Relaxed structures: amorphous ErScO3 on 4H-SiC

The learned potential PET-MAD made the insulator by melting and quenching. DFT then relaxed each cell, the stacks only partly.

A periodic stack with two interfaces, and hydrogen caps where the channel is cut (C120Er19H24O69Sc19Si120), relaxed in r2SCAN:
371
Lattice="9.2284 5.328 0 -9.2284 5.328 0 0 0 47.0933" pbc="T T T"
Si -1.54 2.682 0.006
Si -6.154 5.362 0.018
Si 6.142 5.355 0.016
Si -1.537 8.007 0.329
C -3.094 1.797 0.607
C 0.003 1.791 0.613
C 3.083 1.806 0.61
C -7.692 4.448 0.606
C 1.522 4.445 0.587
C 4.607 4.449 0.605
C -4.613 4.456 0.605
C -1.548 4.457 0.628
C 7.709 4.467 0.599
C -3.083 7.106 0.601
C 0.007 7.106 0.599
C 3.072 7.114 0.616
Si -3.087 1.783 2.496
Si 0.007 1.779 2.49
Si 3.073 1.786 2.494
Si -7.688 4.443 2.496
Si -4.611 4.436 2.493
Si -1.539 4.437 2.505
Si 1.532 4.433 2.485
Si 4.605 4.442 2.5
Si 7.698 4.452 2.537
Si -3.085 7.098 2.537
Si 0.009 7.099 2.538
Si 3.081 7.109 2.497
C -1.538 0.888 3.142
C 1.538 0.888 3.142
C -6.152 3.552 3.142
C -3.076 3.552 3.142
C 0 3.552 3.142
C 3.076 3.552 3.142
C 6.152 3.552 3.142
C -4.614 6.216 3.142
C -1.538 6.216 3.142
C 1.538 6.216 3.142
C 4.614 6.216 3.142
C 0 8.88 3.142
Si -1.538 0.888 5.036
Si 1.538 0.888 5.036
Si -6.152 3.552 5.036
Si -3.076 3.552 5.036
Si 0 3.552 5.036
Si 3.076 3.552 5.036
Si 6.152 3.552 5.036
Si -4.614 6.216 5.036
Si -1.538 6.216 5.036
Si 1.538 6.216 5.036
Si 4.614 6.216 5.036
Si 0 8.88 5.036
C -3.076 1.776 5.666
C 0 1.776 5.666
C 3.076 1.776 5.666
C -7.69 4.44 5.666
C -4.614 4.44 5.666
C -1.538 4.44 5.666
C 1.538 4.44 5.666
C 4.614 4.44 5.666
C 7.69 4.44 5.666
C -3.076 7.104 5.666
C 0 7.104 5.666
C 3.076 7.104 5.666
Si -3.076 1.776 7.554
Si 0 1.776 7.554
Si 3.076 1.776 7.554
Si -7.69 4.44 7.554
Si -4.614 4.44 7.554
Si -1.538 4.44 7.554
Si 1.538 4.44 7.554
Si 4.614 4.44 7.554
Si 7.69 4.44 7.554
Si -3.076 7.104 7.554
Si 0 7.104 7.554
Si 3.076 7.104 7.554
C 0 0 8.178
C -4.614 2.664 8.178
C -1.538 2.664 8.178
C 1.538 2.664 8.178
C 4.614 2.664 8.178
C -6.152 5.328 8.178
C -3.076 5.328 8.178
C 0 5.328 8.178
C 3.076 5.328 8.178
C 6.152 5.328 8.178
C -1.538 7.992 8.178
C 1.538 7.992 8.178
Si 0 0 10.071
Si -4.614 2.664 10.071
Si -1.538 2.664 10.071
Si 1.538 2.664 10.071
Si 4.614 2.664 10.071
Si -6.152 5.328 10.071
Si -3.076 5.328 10.071
Si 0 5.328 10.071
Si 3.076 5.328 10.071
Si 6.152 5.328 10.071
Si -1.538 7.992 10.071
Si 1.538 7.992 10.071
C -3.076 1.776 10.702
C 0 1.776 10.702
C 3.076 1.776 10.702
C -7.69 4.44 10.702
C -4.614 4.44 10.702
C -1.538 4.44 10.702
C 1.538 4.44 10.702
C 4.614 4.44 10.702
C 7.69 4.44 10.702
C -3.076 7.104 10.702
C 0 7.104 10.702
C 3.076 7.104 10.702
H -3.076 1.776 11.772
H 0 1.776 11.772
H 3.076 1.776 11.772
H -7.69 4.44 11.772
H -4.614 4.44 11.772
H -1.538 4.44 11.772
H 1.538 4.44 11.772
H 4.614 4.44 11.772
H 7.69 4.44 11.772
H -3.076 7.104 11.772
H 0 7.104 11.772
H 3.076 7.104 11.772
H -3.076 1.776 15.632
H 0 1.776 15.632
H 3.076 1.776 15.632
H -7.69 4.44 15.632
H -4.614 4.44 15.632
H -1.538 4.44 15.632
H 1.538 4.44 15.632
H 4.614 4.44 15.632
H 7.69 4.44 15.632
H -3.076 7.104 15.632
H 0 7.104 15.632
H 3.076 7.104 15.632
C -3.076 1.776 16.702
C 0 1.776 16.702
C 3.076 1.776 16.702
C -7.69 4.44 16.702
C -4.614 4.44 16.702
C -1.538 4.44 16.702
C 1.538 4.44 16.702
C 4.614 4.44 16.702
C 7.69 4.44 16.702
C -3.076 7.104 16.702
C 0 7.104 16.702
C 3.076 7.104 16.702
Si 0 0 17.333
Si -4.614 2.664 17.333
Si -1.538 2.664 17.333
Si 1.538 2.664 17.333
Si 4.614 2.664 17.333
Si -6.152 5.328 17.333
Si -3.076 5.328 17.333
Si 0 5.328 17.333
Si 3.076 5.328 17.333
Si 6.152 5.328 17.333
Si -1.538 7.992 17.333
Si 1.538 7.992 17.333
C 0 0 19.227
C -4.614 2.664 19.227
C -1.538 2.664 19.227
C 1.538 2.664 19.227
C 4.614 2.664 19.227
C -6.152 5.328 19.227
C -3.076 5.328 19.227
C 0 5.328 19.227
C 3.076 5.328 19.227
C 6.152 5.328 19.227
C -1.538 7.992 19.227
C 1.538 7.992 19.227
Si -3.076 1.776 19.85
Si 0 1.776 19.85
Si 3.076 1.776 19.85
Si -7.69 4.44 19.85
Si -4.614 4.44 19.85
Si -1.538 4.44 19.85
Si 1.538 4.44 19.85
Si 4.614 4.44 19.85
Si 7.69 4.44 19.85
Si -3.076 7.104 19.85
Si 0 7.104 19.85
Si 3.076 7.104 19.85
C -3.076 1.776 21.738
C 0 1.776 21.738
C 3.076 1.776 21.738
C -7.69 4.44 21.738
C -4.614 4.44 21.738
C -1.538 4.44 21.738
C 1.538 4.44 21.738
C 4.614 4.44 21.738
C 7.69 4.44 21.738
C -3.076 7.104 21.738
C 0 7.104 21.738
C 3.076 7.104 21.738
Si -1.538 0.888 22.369
Si 1.538 0.888 22.369
Si -6.152 3.552 22.369
Si -3.076 3.552 22.369
Si 0 3.552 22.369
Si 3.076 3.552 22.369
Si 6.152 3.552 22.369
Si -4.614 6.216 22.369
Si -1.538 6.216 22.369
Si 1.538 6.216 22.369
Si 4.614 6.216 22.369
Si 0 8.88 22.369
C -1.538 0.888 24.262
C 1.538 0.888 24.262
C -6.152 3.552 24.262
C -3.076 3.552 24.262
C 0 3.552 24.262
C 3.076 3.552 24.262
C 6.152 3.552 24.262
C -4.614 6.216 24.262
C -1.538 6.216 24.262
C 1.538 6.216 24.262
C 4.614 6.216 24.262
C 0 8.88 24.262
Si -0.005 1.774 24.914
Si 3.075 1.776 24.891
Si -7.69 4.448 24.898
Si -4.606 4.431 24.905
Si -1.534 4.429 24.899
Si 1.541 4.427 24.873
Si 4.614 4.432 24.887
Si 7.69 4.441 24.923
Si -3.073 7.098 24.893
Si 0.003 7.105 24.896
Si 3.069 7.105 24.899
Si 6.145 7.1 24.908
C 1.554 4.394 26.729
C -0.019 1.763 26.815
C -4.583 4.41 26.809
C -1.513 4.404 26.791
C 4.61 4.406 26.782
C -7.677 4.466 26.796
C -6.148 7.092 26.776
C -3.063 7.079 26.785
C 0.009 7.099 26.784
C 3.048 7.096 26.796
C 6.12 7.082 26.809
C -1.541 9.76 26.864
Si 3.05 5.293 27.345
Si 1.536 2.639 27.449
Si -6.103 5.328 27.384
Si -3.021 5.296 27.414
Si 0.055 5.29 27.359
Si 6.106 5.314 27.434
Si -4.609 7.946 27.382
Si -1.527 7.953 27.432
Si 1.522 8.03 27.418
Si -1.575 2.629 27.454
Si -9.21 5.337 27.471
Si 4.579 7.958 27.471
O 3.058 5.244 28.982
O 0.218 5.274 28.958
O -5.939 5.365 29.031
O -1.713 2.516 29.1
O 1.502 2.575 29.061
O 5.952 5.277 29.111
O -2.898 5.351 29.061
O 4.479 7.848 29.116
O -4.58 7.871 29.062
O -1.496 7.909 29.089
O 1.526 8.231 29.063
O -9.173 5.336 29.152
Sc 4.235 4.185 30.214
Sc -4.324 6.14 30.192
Er 7.575 4.39 30.34
Sc -7.321 4.755 30.377
Er -0.915 6.166 30.39
Er 2.545 6.866 30.367
Er -0.04 2.275 30.484
Sc 5.865 7.202 30.484
O -1.722 0.998 31.449
O 4.313 6.026 31.368
O 5.696 3.759 31.59
O -0.688 4.176 31.564
O 1.008 0.632 31.664
O -5.586 5.66 31.657
O -2.713 6.226 31.69
O 0.896 6.319 31.714
O 2.338 8.613 31.733
O 2.755 3.686 31.751
O -3.627 3.331 31.884
O -0.698 8.861 32.066
Sc 1.078 4.429 32.7
Sc -2.335 4.511 32.68
Er 2.611 1.741 32.968
Er -5.322 3.978 33.109
Sc 4.204 4.707 33.058
Sc 0.838 7.912 33.087
Er -0.55 0.339 33.242
Er -2.599 7.915 33.176
O 0.579 2.517 33.369
O 4.501 2.724 33.961
O 2.357 5.147 34.023
O -0.694 7.03 34.142
O -3.496 4.992 34.229
O 7.217 4.39 34.482
O -6.227 5.551 34.508
O 2.76 7.994 34.532
O 0.577 9.541 34.492
O 4.877 5.8 34.592
Sc 3.208 6.159 35.511
Er -4.443 6.274 35.599
Sc -0.864 8.336 35.626
Sc 2.138 9.393 35.795
Sc 5.7 4.457 35.959
O -2.84 7.786 36.094
O 3.805 4.593 36.786
O 0.687 8.314 36.949
O -5.423 4.787 37.038
O 3.243 7.189 37.446
O 6.223 5.571 37.554
Sc -5.28 3.384 38.468
Sc 4.316 5.518 38.467
Er 1.259 7.126 38.718
Er 7.106 6.38 39.38
O 5.056 7.401 39.604
O -0.699 2.495 39.753
O 2.627 5.635 39.841
O 2.439 8.562 39.824
O 5.115 4.489 40.11
O -0.106 7.272 40.274
O 8.034 4.794 40.439
Er 3.499 7.059 41.233
Er 3.323 3.813 41.266
Er 0.478 9.261 41.484
Sc 6.523 4.029 41.572
Er -0.034 2.745 41.693
Sc -1.082 6.441 41.808
O 2.011 2.589 42.385
O -1.124 8.283 42.528
O 4.924 2.977 42.56
O 0.182 0.632 42.689
O 0.047 5.063 42.703
O 3.224 5.392 42.665
O 2.119 7.915 42.741
O 6.126 5.478 42.792
O -2.632 5.627 42.752
O -1.687 2.83 42.941
O -6.004 5.28 43.069
Er -4.286 6.412 43.8
Sc 1.722 1.18 43.92
Er 1.534 6.08 44.019
Er -1.573 0.995 44.084
Sc -1.574 4.419 44.133
Er 4.676 4.553 44.169
Sc -6.223 3.659 44.327
O 0.058 0.124 45.385
O 1.573 2.598 45.375
O -4.775 2.774 45.377
O 3.042 5.341 45.44
O -3.049 5.367 45.406
O -0.081 5.374 45.416
O 1.564 7.937 45.423
O -4.507 8.007 45.405
O -1.573 2.751 45.484
O 6.21 5.332 45.49
O -6.192 5.395 45.477
Si 0.043 0.044 47.007
Si -4.636 2.687 47.008
Si 1.535 2.666 46.99
Si 4.608 2.683 47.045
Si -3.075 5.314 47.042
Si -0.025 5.312 47.051
Si 3.054 5.343 47.081
Si 1.552 8.007 47.063

A periodic stack with two interfaces, and hydrogen caps where the channel is cut (C120Er19H24O69Sc19Si120), relaxed in r2SCAN:
371
Lattice="9.2284 5.328 0 -9.2284 5.328 0 0 0 47.1976" pbc="T T T"
Si -1.529 2.68 0.028
Si 1.52 2.685 0.026
Si 4.627 2.684 0.041
Si -3.072 5.326 0.001
Si -6.136 5.395 0.007
Si -1.52 7.984 0.005
Si 0.007 5.343 0.074
Si 1.537 7.964 0.058
C -3.084 1.794 0.572
C -0.002 1.769 0.625
C 3.073 1.818 0.649
C -7.669 4.441 0.601
C -1.537 4.448 0.64
C -4.614 4.455 0.617
C 1.545 4.452 0.635
C 4.649 4.469 0.566
C -3.067 7.102 0.62
C 3.091 7.069 0.554
C -1.524 9.77 0.58
C 0.001 7.112 0.673
Si -0.001 1.773 2.512
Si 3.074 1.784 2.523
Si -7.688 4.441 2.504
Si -4.614 4.441 2.506
Si -1.54 4.439 2.524
Si 1.545 4.443 2.511
Si 7.69 4.44 2.488
Si 4.622 4.452 2.478
Si -3.074 7.102 2.514
Si 0 7.106 2.539
Si 3.083 7.089 2.482
Si 6.147 7.104 2.488
C -1.538 0.888 3.142
C 1.538 0.888 3.142
C -6.152 3.552 3.142
C -3.076 3.552 3.142
C 0 3.552 3.142
C 3.076 3.552 3.142
C 6.152 3.552 3.142
C -4.614 6.216 3.142
C -1.538 6.216 3.142
C 1.538 6.216 3.142
C 4.614 6.216 3.142
C 0 8.88 3.142
Si -1.538 0.888 5.036
Si 1.538 0.888 5.036
Si -6.152 3.552 5.036
Si -3.076 3.552 5.036
Si 0 3.552 5.036
Si 3.076 3.552 5.036
Si 6.152 3.552 5.036
Si -4.614 6.216 5.036
Si -1.538 6.216 5.036
Si 1.538 6.216 5.036
Si 4.614 6.216 5.036
Si 0 8.88 5.036
C -3.076 1.776 5.666
C 0 1.776 5.666
C 3.076 1.776 5.666
C -7.69 4.44 5.666
C -4.614 4.44 5.666
C -1.538 4.44 5.666
C 1.538 4.44 5.666
C 4.614 4.44 5.666
C 7.69 4.44 5.666
C -3.076 7.104 5.666
C 0 7.104 5.666
C 3.076 7.104 5.666
Si -3.076 1.776 7.554
Si 0 1.776 7.554
Si 3.076 1.776 7.554
Si -7.69 4.44 7.554
Si -4.614 4.44 7.554
Si -1.538 4.44 7.554
Si 1.538 4.44 7.554
Si 4.614 4.44 7.554
Si 7.69 4.44 7.554
Si -3.076 7.104 7.554
Si 0 7.104 7.554
Si 3.076 7.104 7.554
C 0 0 8.178
C -4.614 2.664 8.178
C -1.538 2.664 8.178
C 1.538 2.664 8.178
C 4.614 2.664 8.178
C -6.152 5.328 8.178
C -3.076 5.328 8.178
C 0 5.328 8.178
C 3.076 5.328 8.178
C 6.152 5.328 8.178
C -1.538 7.992 8.178
C 1.538 7.992 8.178
Si 0 0 10.071
Si -4.614 2.664 10.071
Si -1.538 2.664 10.071
Si 1.538 2.664 10.071
Si 4.614 2.664 10.071
Si -6.152 5.328 10.071
Si -3.076 5.328 10.071
Si 0 5.328 10.071
Si 3.076 5.328 10.071
Si 6.152 5.328 10.071
Si -1.538 7.992 10.071
Si 1.538 7.992 10.071
C -3.076 1.776 10.702
C 0 1.776 10.702
C 3.076 1.776 10.702
C -7.69 4.44 10.702
C -4.614 4.44 10.702
C -1.538 4.44 10.702
C 1.538 4.44 10.702
C 4.614 4.44 10.702
C 7.69 4.44 10.702
C -3.076 7.104 10.702
C 0 7.104 10.702
C 3.076 7.104 10.702
H -3.076 1.776 11.772
H 0 1.776 11.772
H 3.076 1.776 11.772
H -7.69 4.44 11.772
H -4.614 4.44 11.772
H -1.538 4.44 11.772
H 1.538 4.44 11.772
H 4.614 4.44 11.772
H 7.69 4.44 11.772
H -3.076 7.104 11.772
H 0 7.104 11.772
H 3.076 7.104 11.772
H -3.076 1.776 15.632
H 0 1.776 15.632
H 3.076 1.776 15.632
H -7.69 4.44 15.632
H -4.614 4.44 15.632
H -1.538 4.44 15.632
H 1.538 4.44 15.632
H 4.614 4.44 15.632
H 7.69 4.44 15.632
H -3.076 7.104 15.632
H 0 7.104 15.632
H 3.076 7.104 15.632
C -3.076 1.776 16.702
C 0 1.776 16.702
C 3.076 1.776 16.702
C -7.69 4.44 16.702
C -4.614 4.44 16.702
C -1.538 4.44 16.702
C 1.538 4.44 16.702
C 4.614 4.44 16.702
C 7.69 4.44 16.702
C -3.076 7.104 16.702
C 0 7.104 16.702
C 3.076 7.104 16.702
Si 0 0 17.333
Si -4.614 2.664 17.333
Si -1.538 2.664 17.333
Si 1.538 2.664 17.333
Si 4.614 2.664 17.333
Si -6.152 5.328 17.333
Si -3.076 5.328 17.333
Si 0 5.328 17.333
Si 3.076 5.328 17.333
Si 6.152 5.328 17.333
Si -1.538 7.992 17.333
Si 1.538 7.992 17.333
C 0 0 19.227
C -4.614 2.664 19.227
C -1.538 2.664 19.227
C 1.538 2.664 19.227
C 4.614 2.664 19.227
C -6.152 5.328 19.227
C -3.076 5.328 19.227
C 0 5.328 19.227
C 3.076 5.328 19.227
C 6.152 5.328 19.227
C -1.538 7.992 19.227
C 1.538 7.992 19.227
Si -3.076 1.776 19.85
Si 0 1.776 19.85
Si 3.076 1.776 19.85
Si -7.69 4.44 19.85
Si -4.614 4.44 19.85
Si -1.538 4.44 19.85
Si 1.538 4.44 19.85
Si 4.614 4.44 19.85
Si 7.69 4.44 19.85
Si -3.076 7.104 19.85
Si 0 7.104 19.85
Si 3.076 7.104 19.85
C -3.076 1.776 21.738
C 0 1.776 21.738
C 3.076 1.776 21.738
C -7.69 4.44 21.738
C -4.614 4.44 21.738
C -1.538 4.44 21.738
C 1.538 4.44 21.738
C 4.614 4.44 21.738
C 7.69 4.44 21.738
C -3.076 7.104 21.738
C 0 7.104 21.738
C 3.076 7.104 21.738
Si -1.538 0.888 22.369
Si 1.538 0.888 22.369
Si -6.152 3.552 22.369
Si -3.076 3.552 22.369
Si 0 3.552 22.369
Si 3.076 3.552 22.369
Si 6.152 3.552 22.369
Si -4.614 6.216 22.369
Si -1.538 6.216 22.369
Si 1.538 6.216 22.369
Si 4.614 6.216 22.369
Si 0 8.88 22.369
C -1.538 0.888 24.262
C 1.538 0.888 24.262
C -6.152 3.552 24.262
C -3.076 3.552 24.262
C 0 3.552 24.262
C 3.076 3.552 24.262
C 6.152 3.552 24.262
C -4.614 6.216 24.262
C -1.538 6.216 24.262
C 1.538 6.216 24.262
C 4.614 6.216 24.262
C 0 8.88 24.262
Si -3.077 1.777 24.882
Si 0.006 1.766 24.884
Si -4.617 4.441 24.895
Si -1.552 4.433 24.892
Si 1.541 4.44 24.885
Si 4.612 4.439 24.89
Si 7.686 4.437 24.92
Si -6.149 7.103 24.899
Si -3.078 7.105 24.911
Si -0.006 7.097 24.893
Si 3.08 7.108 24.902
Si 1.537 9.759 24.9
C 0.023 1.74 26.772
C -3.074 1.781 26.761
C -1.584 4.407 26.783
C 1.54 4.436 26.771
C 4.601 4.445 26.777
C -4.631 4.453 26.784
C -6.15 7.1 26.806
C -3.088 7.111 26.832
C -0.022 7.064 26.776
C 3.089 7.116 26.809
C 1.528 9.728 26.797
C 7.669 4.431 26.861
Si -1.513 2.612 27.368
Si -4.584 2.698 27.418
Si 1.537 2.666 27.378
Si 4.598 2.692 27.43
Si -6.177 5.311 27.422
Si -3.112 5.331 27.442
Si -0.035 5.263 27.379
Si 3.068 5.342 27.398
Si 6.109 5.367 27.416
Si 1.507 7.934 27.415
Si 0.012 10.616 27.439
Si -1.526 7.955 27.46
O -1.381 2.463 29.011
O 1.532 2.685 29.039
O -0.129 5.094 28.976
O 1.386 7.817 29.048
O -4.423 2.757 29.065
O 4.569 2.798 29.119
O -6.218 5.309 29.065
O -3.215 5.354 29.102
O 3.109 5.377 29.051
O 5.935 5.478 29.06
O -1.489 7.9 29.128
O 0.114 10.585 29.101
Sc 0.231 1.62 30.193
Er 6.393 3.802 30.299
Sc 4.382 6.538 30.263
Er -2.423 3.736 30.351
Sc 2.729 3.773 30.362
Er -0.064 6.556 30.426
Er -4.782 6.334 30.476
Er 1.785 9.373 30.465
O 2.941 7.327 31.44
O 2.816 2.133 31.476
O 4.215 4.806 31.547
O -0.86 2.57 31.625
O 1.375 4.83 31.583
O -1.417 5.26 31.597
O -5.758 4.773 31.713
O -8.46 5.632 31.725
O -3.461 7.634 31.689
O -3.664 2.532 31.9
O 0.227 8.214 31.927
O 6.881 5.044 32.116
Sc -0.261 4.239 32.787
Sc 2.793 5.622 32.751
Sc -5.343 3.229 32.887
Sc -0.543 9.929 32.912
Sc -2.118 1.768 32.961
Er -6.817 6.132 33.218
Er 5.617 3.464 33.387
Sc 0.467 7.631 33.933
O 2.663 7.28 34.011
O -1.509 3.317 34.097
O -1.473 8.467 34.196
O -5.364 4.622 34.342
O 0.566 5.524 34.294
O 1.002 9.642 34.252
O -4.971 7.384 34.409
O 1.429 2.414 34.489
O 7.989 5.954 34.489
O 3.562 4.72 34.559
Sc -0.339 2.201 35.463
Sc -4.572 5.853 35.583
Sc 2.897 3.054 35.66
Er 2.318 6.127 35.788
Sc -0.831 5.5 36.086
O 0.485 7.29 36.122
Er -0.218 9.714 36.09
O -2.736 5.972 36.301
O -0.764 3.667 36.783
O 0.38 0.969 36.869
O 2.061 4.406 37.047
O -5.646 6.796 37.018
O 1.442 9.256 37.692
O -1.452 8.682 37.834
O -0.684 6.001 38.193
Er -2.659 6.967 38.22
Er -7.222 5.907 38.343
Sc 0.26 7.86 38.369
Er 0.371 3.842 38.561
O 1.06 2.058 39.548
O -3.096 6.438 40.203
O -6.295 5.038 40.29
O 0.517 8.048 40.383
O -0.558 4.07 40.475
Er 2.566 8.566 41.211
Er -1.271 5.799 41.506
Er 0.128 2.298 41.568
Er -4.673 5.917 41.603
Sc -0.409 9.104 41.947
O 8.528 5.651 42.397
O -5.151 3.807 42.665
O -2.938 5.401 42.81
O -1.435 7.755 42.862
O 1.284 8.673 42.909
O 1.483 3.05 43.002
O -4.908 7.491 42.983
O 0.13 5.542 43.105
O -1.359 2.834 43.15
Er -3.161 3.666 44.1
Sc 0.124 3.839 44.303
Er -3.143 7.139 44.259
Sc -1.302 0.882 44.399
Sc 3.068 3.192 44.365
Sc 0.071 7.067 44.38
Er -6.451 3.824 44.489
O 3.053 4.988 45.426
O 6.397 5.483 45.437
O 0.044 0.042 45.511
O -4.707 2.848 45.479
O -3.055 5.309 45.532
O -1.494 2.729 45.559
O 1.462 2.757 45.58
O -0.02 5.408 45.634
O -6.126 5.513 45.579
O -1.47 7.843 45.556
O 1.486 7.883 45.598
O -4.601 7.983 45.602
Si 3.082 5.264 47.046
Si -4.629 2.688 47.145
Si 6.195 5.354 47.076
Si -9.204 5.324 47.154
